Relaxed structures: Pm-3m KMgH3(110) on F-43m TbNiSb(110)

4 cells of KMgH3(110) on 3 of TbNiSb(110), with [001] along [1-1-2]; the film is strained by −2.7% and −2.7% in the plane and +0.8% along its normal. The learned potential PET-MAD placed the film on the substrate, for up to three pairs of terminations. DFT then relaxed up to 6 Å on each side of the interface, with the rest of the substrate held and the rest of the film rigid, and the same atoms of each slab alone.

The interface (84 H, 28 K, 28 Mg, 30 Ni, 30 Sb and 30 Tb atoms), relaxed in r2SCAN+rVV10:
230
Lattice="4.466 6.3159 0 -8.932 6.3159 0 0 0 56" pbc="T T F"
Tb -2.236 3.202 7.432
Tb 2.23 3.202 7.432
Sb -6.699 6.381 7.371
Sb -2.233 6.381 7.371
Sb 2.233 6.381 7.371
Tb -2.236 9.518 7.432
Ni -0.003 1.513 7.623
Ni -4.47 7.829 7.623
Ni -0.004 7.829 7.623
Sb -4.468 3.17 9.657
Sb -0.002 3.17 9.657
Ni -2.233 4.714 9.673
Ni 2.233 4.714 9.673
Tb -4.465 6.309 9.68
Tb 0 6.309 9.68
Sb -4.468 9.486 9.657
Ni -2.233 11.03 9.673
Tb -4.465 12.625 9.68
Ni 0 1.579 11.905
Tb -2.233 3.158 11.905
Tb 2.233 3.158 11.905
Sb -6.699 6.316 11.905
Sb -2.233 6.316 11.905
Sb 2.233 6.316 11.905
Ni -4.466 7.895 11.905
Ni 0 7.895 11.905
Tb -2.233 9.474 11.905
Tb 0 0 14.138
Sb -4.466 3.158 14.138
Sb 0 3.158 14.138
Ni -6.699 4.737 14.138
Ni -2.233 4.737 14.138
Ni 2.233 4.737 14.138
Tb -4.466 6.316 14.138
Tb 0 6.316 14.138
Sb -4.466 9.474 14.138
Ni 0 1.579 16.371
Tb -2.233 3.158 16.371
Tb 2.233 3.158 16.371
Sb -6.699 6.316 16.371
Sb -2.233 6.316 16.371
Sb 2.233 6.316 16.371
Ni -4.466 7.895 16.371
Ni 0 7.895 16.371
Tb -2.233 9.474 16.371
Tb 0 0 18.604
Sb -4.466 3.158 18.604
Sb 0 3.158 18.604
Ni -6.699 4.737 18.604
Ni -2.233 4.737 18.604
Ni 2.233 4.737 18.604
Tb -4.466 6.316 18.604
Tb 0 6.316 18.604
Sb -4.466 9.474 18.604
Ni 0 1.579 20.837
Tb -2.233 3.158 20.837
Tb 2.233 3.158 20.837
Sb -6.699 6.316 20.837
Sb -2.233 6.316 20.837
Sb 2.233 6.316 20.837
Ni -4.466 7.895 20.837
Ni 0 7.895 20.837
Tb -2.233 9.474 20.837
Ni -2.235 4.743 23.045
Tb 0 6.315 23.04
Sb -4.471 3.163 23.052
Sb 0.004 3.152 23.066
Ni -6.693 4.743 23.078
Ni 2.238 4.724 23.082
Tb -4.467 6.326 23.06
Sb -4.462 9.477 23.089
Tb -4.46 12.626 23.066
Sb -2.223 6.325 25.229
Ni -0.002 7.894 25.23
Ni -0.012 1.54 25.305
Tb -2.249 3.151 25.268
Sb -6.667 6.323 25.31
Sb 2.199 6.284 25.268
Ni -4.441 7.911 25.295
Tb -6.707 9.447 25.337
Tb -2.197 9.504 25.331
Ni -2.211 4.768 27.361
Tb 4.416 6.32 27.413
Tb -0.02 6.334 27.495
Tb -4.374 6.383 27.543
Sb -0.064 3.15 27.605
Sb -4.44 3.24 27.59
Ni 2.176 4.673 27.591
Ni -6.634 4.886 27.591
Sb -4.393 9.514 27.6
H -2.233 6.097 28.315
H 2.392 5.787 28.649
H -6.88 5.963 28.731
H -0.07 6.299 29.59
H -4.381 6.631 29.888
K -6.622 8.421 30.144
Mg -5.64 5.02 30.195
Mg -3.272 8.37 30.218
Mg -0.92 2.147 30.447
Mg 1.24 5.298 30.37
K -2.08 5.139 30.548
K -4.403 11.484 30.531
H 2.411 6.948 30.634
H -2.179 9.824 30.619
H 0.148 3.701 30.713
K 0.147 8.362 30.704
H 0.204 1.257 31.75
H -4.375 4.443 31.742
H 2.398 4.434 31.747
H -6.578 6.012 31.681
H -2.199 7.481 31.707
H -4.451 9.049 31.673
H -2.113 2.892 31.859
H 0.173 6.009 32.016
Mg -7.679 6.795 33.186
K -4.379 6.769 33.177
H -6.586 8.362 33.236
Mg -5.493 9.921 33.192
K -2.14 9.925 33.209
H -4.331 11.498 33.187
Mg -3.248 3.653 33.276
K 0.131 3.654 33.264
H -2.154 5.219 33.304
Mg -1.012 6.768 33.282
K 2.357 6.806 33.255
H 0.072 8.403 33.31
H 0.114 1.253 34.636
H 2.348 4.424 34.639
H -6.585 5.99 34.62
H -2.147 7.585 34.643
H -4.357 9.148 34.617
H -2.131 2.847 34.675
H -4.373 4.433 34.657
H 0.085 6.014 34.722
Mg -1.012 2.052 36.068
H 0.105 3.631 36.068
Mg -5.478 5.21 36.068
K -2.128 5.21 36.068
Mg 1.221 5.21 36.068
H -4.361 6.789 36.068
H 2.338 6.789 36.068
K -6.594 8.368 36.068
Mg -3.245 8.368 36.068
K 0.105 8.368 36.068
H -2.128 9.947 36.068
K -4.361 11.526 36.068
H 0.105 1.263 37.483
H -2.128 2.842 37.483
H -4.361 4.421 37.483
H 2.338 4.421 37.483
H -6.594 6 37.483
H 0.105 6 37.483
H -2.128 7.579 37.483
H -4.361 9.158 37.483
Mg -3.245 3.631 38.899
K 0.105 3.631 38.899
H -2.128 5.21 38.899
Mg -7.711 6.789 38.899
K -4.361 6.789 38.899
Mg -1.012 6.789 38.899
K 2.338 6.789 38.899
H -6.594 8.368 38.899
H 0.105 8.368 38.899
Mg -5.478 9.947 38.899
K -2.128 9.947 38.899
H -4.361 11.526 38.899
H 0.105 1.263 40.315
H -2.128 2.842 40.315
H -4.361 4.421 40.315
H 2.338 4.421 40.315
H -6.594 6 40.315
H 0.105 6 40.315
H -2.128 7.579 40.315
H -4.361 9.158 40.315
Mg -1.012 2.052 41.73
H 0.105 3.631 41.73
Mg -5.478 5.21 41.73
K -2.128 5.21 41.73
Mg 1.221 5.21 41.73
H -4.361 6.789 41.73
H 2.338 6.789 41.73
K -6.594 8.368 41.73
Mg -3.245 8.368 41.73
K 0.105 8.368 41.73
H -2.128 9.947 41.73
K -4.361 11.526 41.73
H 0.105 1.263 43.146
H -2.128 2.842 43.146
H -4.361 4.421 43.146
H 2.338 4.421 43.146
H -6.594 6 43.146
H 0.105 6 43.146
H -2.128 7.579 43.146
H -4.361 9.158 43.146
K 0.12 3.615 44.533
H -2.131 5.209 44.545
K -4.346 6.773 44.533
K 2.353 6.773 44.533
H -6.597 8.367 44.545
H 0.102 8.367 44.545
K -2.113 9.931 44.533
H -4.364 11.525 44.545
Mg -3.243 3.626 44.574
Mg -7.709 6.784 44.574
Mg -1.01 6.784 44.574
Mg -5.476 9.942 44.574
H -2.094 2.814 45.863
H -6.56 5.972 45.863
H 0.139 5.972 45.863
H -4.327 9.13 45.863
H 0.17 1.211 46.059
H -4.296 4.369 46.059
H 2.403 4.369 46.059
H -2.063 7.527 46.059
Mg -1.091 2.101 47.27
H 0.253 3.519 47.282
Mg -5.557 5.259 47.27
Mg 1.142 5.259 47.27
H -4.213 6.676 47.282
H 2.486 6.676 47.282
Mg -3.324 8.417 47.27
H -1.98 9.835 47.282
K -2.066 5.159 47.629
K -6.532 8.317 47.629
K 0.167 8.317 47.629
K -4.299 11.475 47.629
H -2.048 2.776 48.652
H -6.514 5.934 48.652
H 0.185 5.934 48.652
H -4.281 9.092 48.652

The strained slab of Pm-3m KMgH3(110) alone (84 H, 28 K and 28 Mg atoms), relaxed in r2SCAN+rVV10:
140
Lattice="4.466 6.3159 0 -8.932 6.3159 0 0 0 33.6" pbc="T T F"
H -2.055 2.799 7.052
H -6.521 5.956 7.051
H 0.181 5.957 7.051
H -4.285 9.117 7.051
K -2.054 5.169 8.057
K -6.521 8.328 8.051
K 0.178 8.325 8.063
K -4.286 11.483 8.069
Mg -1.085 2.115 8.424
H 0.261 3.532 8.373
Mg -5.55 5.273 8.424
Mg 1.149 5.272 8.424
H -4.204 6.69 8.372
H 2.495 6.689 8.375
Mg -3.317 8.431 8.424
H -1.971 9.848 8.375
H 0.189 1.216 9.605
H -4.277 4.374 9.605
H 2.422 4.372 9.604
H -2.044 7.531 9.604
H -2.081 2.821 9.834
H -6.547 5.979 9.833
H 0.153 5.979 9.833
H -4.313 9.137 9.833
Mg -3.228 3.633 11.121
H -2.115 5.214 11.135
Mg -7.693 6.791 11.121
Mg -0.995 6.79 11.121
H -6.581 8.372 11.136
H 0.117 8.372 11.134
Mg -5.461 9.948 11.121
H -4.348 11.531 11.133
K 0.134 3.623 11.162
K -4.332 6.781 11.163
K 2.367 6.782 11.162
K -2.097 9.939 11.161
H 0.111 1.273 12.525
H -4.355 4.431 12.526
H 2.344 4.431 12.525
H -2.122 7.589 12.525
H -2.121 2.851 12.564
H -6.587 6.009 12.563
H 0.112 6.009 12.564
H -4.354 9.168 12.564
Mg -0.999 2.059 13.96
H 0.117 3.638 13.96
Mg -5.465 5.217 13.96
K -2.116 5.217 13.96
Mg 1.234 5.217 13.96
H -4.349 6.796 13.96
H 2.35 6.796 13.96
K -6.582 8.375 13.96
Mg -3.232 8.375 13.96
K 0.117 8.375 13.96
H -2.116 9.954 13.96
K -4.349 11.533 13.96
H 0.117 1.27 15.375
H -2.116 2.849 15.375
H -4.349 4.428 15.375
H 2.35 4.428 15.375
H -6.582 6.007 15.375
H 0.117 6.007 15.375
H -2.116 7.586 15.375
H -4.349 9.165 15.375
Mg -3.232 3.638 16.791
K 0.117 3.638 16.791
H -2.116 5.217 16.791
Mg -7.698 6.796 16.791
K -4.349 6.796 16.791
Mg -0.999 6.796 16.791
K 2.35 6.796 16.791
H -6.582 8.375 16.791
H 0.117 8.375 16.791
Mg -5.465 9.954 16.791
K -2.116 9.954 16.791
H -4.349 11.533 16.791
H 0.117 1.27 18.207
H -2.116 2.849 18.207
H -4.349 4.428 18.207
H 2.35 4.428 18.207
H -6.582 6.007 18.207
H 0.117 6.007 18.207
H -2.116 7.586 18.207
H -4.349 9.165 18.207
Mg -0.999 2.059 19.622
H 0.117 3.638 19.622
Mg -5.465 5.217 19.622
K -2.116 5.217 19.622
Mg 1.234 5.217 19.622
H -4.349 6.796 19.622
H 2.35 6.796 19.622
K -6.582 8.375 19.622
Mg -3.232 8.375 19.622
K 0.117 8.375 19.622
H -2.116 9.954 19.622
K -4.349 11.533 19.622
H 0.117 1.27 21.038
H -2.116 2.849 21.038
H -4.349 4.428 21.038
H 2.35 4.428 21.038
H -6.582 6.007 21.038
H 0.117 6.007 21.038
H -2.116 7.586 21.038
H -4.349 9.165 21.038
K 0.133 3.622 22.425
H -2.118 5.216 22.436
K -4.333 6.78 22.425
K 2.366 6.78 22.425
H -6.584 8.374 22.436
H 0.115 8.374 22.436
K -2.1 9.938 22.425
H -4.351 11.532 22.436
Mg -3.231 3.634 22.466
Mg -7.697 6.792 22.466
Mg -0.998 6.792 22.466
Mg -5.464 9.949 22.466
H -2.082 2.821 23.755
H -6.548 5.979 23.755
H 0.151 5.979 23.755
H -4.315 9.137 23.755
H 0.183 1.218 23.951
H -4.283 4.376 23.951
H 2.416 4.376 23.951
H -2.05 7.534 23.951
Mg -1.079 2.108 25.162
H 0.266 3.526 25.174
Mg -5.545 5.266 25.162
Mg 1.154 5.266 25.162
H -4.2 6.684 25.174
H 2.499 6.684 25.174
Mg -3.312 8.424 25.162
H -1.967 9.842 25.174
K -2.054 5.166 25.521
K -6.52 8.324 25.521
K 0.179 8.324 25.521
K -4.287 11.482 25.521
H -2.036 2.783 26.544
H -6.502 5.941 26.544
H 0.197 5.941 26.544
H -4.269 9.099 26.544
